Computed properties of Y3NiZn2Al3 (P-62m)

The starting structure is a guess, made by putting other elements into another crystal's structure, and relaxing or resizing it with learned potentials.

Method
r2SCAN: meta-GGA DFT (our DFT code), gave the structure
HSE06: hybrid DFT (our DFT code), at the r2SCAN geometry
PBEsol: plane-wave DFT (our DFT code), relaxed for itself

Computing times, on virtual CPUs of a shared AMD EPYC server
Method | k-points | One run
r2SCAN (our DFT code) | 5×5×7 | 36 s on 1 CPU
PBEsol (our DFT code) | 5×5×7 | 26 s on 1 CPU
r2SCAN+rVV10 (our DFT code) | 5×5×7 | 22 s on 1 CPU
TM (VASP) | 5×5×7 | not given
HSE06 (our DFT code) | 5×5×7 | 92 s on 4 CPUs
HSEsol (our DFT code) | 5×5×7 | 86 s on 4 CPUs
PBEsol+DMFT (w2dynamics) | 8×6×6 | not given
One run is the wall time to compute the 9-atom cell from scratch, at fixed geometry with those k-points, plus any analysis of its bands, orbitals and charges, which differs between methods. DMFT's k-points and times are for primitive cells, which can have fewer atoms, and one run covers its bands and all the iterations of its loop.

The properties listed below are for a state with no moment on Ni. The resistivity is only the part that phonons cause in a perfect, ordered crystal, by the Boltzmann equation with harmonic phonons and no thermal expansion. In tests, half of 74 compounds measured 1.1 to 2 times r2SCAN's value, or 1.2 to 2.1 times PBEsol's, in part from their defects. A quarter measured more, carbides often several times as much, and a few about a third less than was computed. The mean over directions is the inverse of the mean conductivity, and is near a polycrystal's value. HSE06 tends to make a metal's bands too wide and its moments too large, so a GGA is often nearer to measurement. The density of states is a broadened average over interpolated bands, and can be 20% or more from the value at the Fermi level itself.

Structure
The crystal is hexagonal (P-62m). Its primitive cell in fractional coordinates:
a, b, c = 6.986, 6.986, 4.153 Å; α, β, γ = 90°, 90°, 120°
Al 0.7727 0 0.5
Al 0.2273 0.2273 0.5
Al 0 0.7727 0.5
Ni 0 0 0
Zn 0.3333 0.6667 0.5
Zn 0.6667 0.3333 0.5
Y 0.4033 0 0
Y 0.5967 0.5967 0
Y 0 0.4033 0

Stability
At 0 K, r2SCAN finds no imaginary vibration in a supercell of 108 atoms.

Properties
Property | r2SCAN | HSE06 | PBEsol
Formation energy (eV/atom) | −0.587 | n/a | −0.552
Volume per atom (Å³) | 19.50 | n/a | 19.00
Resistivity from phonons at 300 K (mean over directions), in μΩ cm | 49.6 | n/a | 59.8
Bulk modulus (GPa) | n/a | n/a | 85
Density of states at E_F (states/eV per atom) | 0.60 | 0.46 | 0.68

It has no band gap in r2SCAN. It has none in HSE06 or HSEsol either. Dynamical mean-field theory (PBEsol+DMFT in w2dynamics; U = 8.5 eV and J = 0.93 eV on Ni d) describes the paramagnet at 600 K. Such results depend on U and J. The paramagnet is a Fermi liquid. It has a mass enhancement of 1.0 and no large unscreened d moment.